Relaxed surfaces of Ca3Ga2N4 (C2/c)

Miller indices refer to the conventional cell with roughly a = 10.7 Å, b = 8.3 Å, c = 5.6 Å, beta = 91.2°. A slab's termination, or an adsorbate's site, needn't be the most stable one. Unless it was free, the lattice is the bulk crystal's, which may come from another functional.

A (101) slab (48 Ca, 32 Ga and 64 N atoms), relaxed in r2SCAN+rVV10 with the first 52 atoms held:
144
Lattice="8.2984 0 0 0 12.0526 0 0 0 33.4266" pbc="T T F"
N 0.677 4.166 13.187
N 3.472 10.192 13.187
Ca 3.029 4.497 13.502
Ca 1.12 10.523 13.502
N 5.598 4.418 13.616
N 6.849 10.444 13.616
Ga 7.308 3.315 13.756
Ga 5.14 9.341 13.756
Ga 3.159 1.61 14.806
Ga 0.991 7.636 14.806
N 1.449 0.507 14.947
N 2.7 6.534 14.947
Ca 7.178 0.428 15.06
Ca 5.269 6.454 15.06
N 4.826 0.759 15.376
N 7.621 6.785 15.376
Ca 0.845 4.818 15.497
Ca 3.304 10.844 15.497
N 7.621 2.85 15.619
N 4.826 8.877 15.619
Ca 5.269 3.182 15.934
Ca 7.178 9.208 15.934
N 2.7 3.102 16.048
N 1.449 9.129 16.048
Ga 0.991 1.999 16.188
Ga 3.159 8.026 16.188
Ga 5.14 0.295 17.238
Ga 7.308 6.321 17.238
N 5.598 5.218 17.379
N 6.849 11.244 17.379
Ca 3.029 5.139 17.493
Ca 1.12 11.165 17.493
N 0.677 5.47 17.808
N 3.472 11.496 17.808
Ca 7.453 3.502 17.929
Ca 4.994 9.529 17.929
N 0.677 1.535 18.051
N 3.472 7.561 18.051
Ca 3.029 1.866 18.366
Ca 1.12 7.893 18.366
N 5.598 1.787 18.48
N 6.849 7.813 18.48
Ga 7.308 0.684 18.62
Ga 5.14 6.71 18.62
Ga 0.991 5.005 19.67
Ga 3.159 11.032 19.67
N 2.7 3.903 19.811
N 1.449 9.929 19.811
Ca 5.269 3.823 19.925
Ca 7.178 9.85 19.925
N 7.621 4.154 20.24
N 4.826 10.181 20.24
Ca 1.053 4.589 7.684
Ca 3.096 10.615 7.684
Ca 4.96 2.576 7.91
N 6.792 4.352 7.938
Ga 5.186 5.366 7.91
Ca 7.487 8.603 7.91
N 5.656 10.378 7.938
Ga 7.262 11.393 7.91
N 3.432 4.691 7.971
N 0.718 10.718 7.971
N 3.495 0.758 8.332
N 0.654 6.784 8.332
Ca 1.17 1.022 8.781
Ca 2.979 7.048 8.781
N 6.873 0.946 8.863
N 5.575 6.973 8.863
Ga 7.35 5.962 9.009
Ga 5.098 11.989 9.009
Ga 3.151 4.205 9.887
Ga 0.998 10.231 9.887
N 1.438 3.164 10.019
N 2.711 9.19 10.019
Ca 7.127 3.088 10.062
Ca 5.321 9.114 10.062
N 4.806 3.373 10.463
N 7.642 9.399 10.463
Ca 3.346 1.443 10.645
Ca 0.803 7.469 10.645
N 7.618 5.492 10.847
N 4.83 11.518 10.847
N 2.704 5.744 11.116
N 1.445 11.77 11.116
Ca 5.27 5.797 11.165
Ca 7.178 11.823 11.165
Ga 0.983 4.627 11.313
Ga 3.167 10.653 11.313
Ga 5.151 2.923 12.354
Ga 7.296 8.949 12.354
N 6.843 1.818 12.538
N 5.605 7.844 12.538
Ca 1.115 1.757 12.621
Ca 3.034 7.783 12.621
N 3.47 2.091 12.947
N 0.68 8.118 12.947
Ca 4.977 0.115 13.093
Ca 7.471 6.141 13.093
Ca 0.828 2.179 20.334
Ca 3.322 8.206 20.334
N 7.619 0.203 20.48
N 4.829 6.229 20.48
Ca 5.264 0.537 20.806
Ca 7.183 6.563 20.806
N 2.693 0.476 20.888
N 1.456 6.503 20.888
Ga 3.147 5.398 21.073
Ga 1.002 11.424 21.073
Ga 7.316 3.694 22.113
Ga 5.132 9.72 22.113
Ca 3.028 2.523 22.262
N 5.594 2.577 22.311
Ca 1.121 8.55 22.262
N 6.853 8.603 22.311
N 0.681 2.828 22.58
N 3.468 8.855 22.58
Ca 7.495 0.851 22.782
Ca 4.952 6.877 22.782
N 3.492 4.947 22.964
N 0.657 10.974 22.964
Ca 1.172 5.233 23.365
N 6.86 5.156 23.408
N 5.587 11.183 23.408
Ca 2.978 11.259 23.365
Ga 5.147 4.116 23.539
Ga 7.3 10.142 23.539
Ga 0.949 2.358 24.418
Ga 3.201 8.384 24.418
N 2.723 1.348 24.563
Ca 5.319 1.272 24.646
Ca 7.129 7.298 24.646
N 1.426 7.374 24.563
N 7.644 1.536 25.094
N 4.804 7.563 25.094
Ga 3.113 2.954 25.516
N 4.867 3.629 25.456
N 1.506 3.968 25.488
Ca 3.338 5.744 25.516
Ga 1.037 8.98 25.516
N 7.581 9.655 25.456
N 2.643 9.995 25.488
Ca 0.811 11.77 25.516
Ca 7.245 3.732 25.742
Ca 5.202 9.758 25.742
